Relaxed crystal structures

CuGeAsS (Pca21), relaxed in r2SCAN+rVV10:
{"group": "Pca2_1", "cell": {"a": 6.598, "b": 7.601, "c": 6.321}, "sites": [["Cu", "4a", 0.1004, 0.6138, 0.01], ["Ge", "4a", 0.0701, 0.1321, -0.0335], ["As", "4a", 0.0757, 0.1478, 0.3552], ["S", "4a", 0.0797, 0.6174, 0.3705]]}

Cu2ZnGeTe2S2 (P21212), relaxed in r2SCAN+rVV10:
{"group": "P2_12_12", "cell": {"a": 5.601, "b": 11.294, "c": 5.621}, "sites": [["Cu", "4c", 0.4733, 0.2506, 0.3094], ["Zn", "2a", 0, 0, 0.2811], ["Ge", "2b", 0, 0.5, 0.2579], ["Te", "4c", 0.2343, 0.1397, -0.0115], ["S", "4c", 0.7254, 0.1207, 0.4981]]}

Cu2ZnGeTe2S2 (Fmm2), relaxed in r2SCAN+rVV10:
{"group": "Fmm2", "cell": {"a": 8.059, "b": 7.885, "c": 11.234}, "sites": [["Cu", "8b", 0.25, 0.25, 0.294], ["Zn", "4a", 0, 0, 0.0007], ["Ge", "4a", 0, 0, 0.5105], ["Te", "8d", 0.2478, 0, 0.1497], ["S", "8c", 0, 0.2387, 0.3894]]}
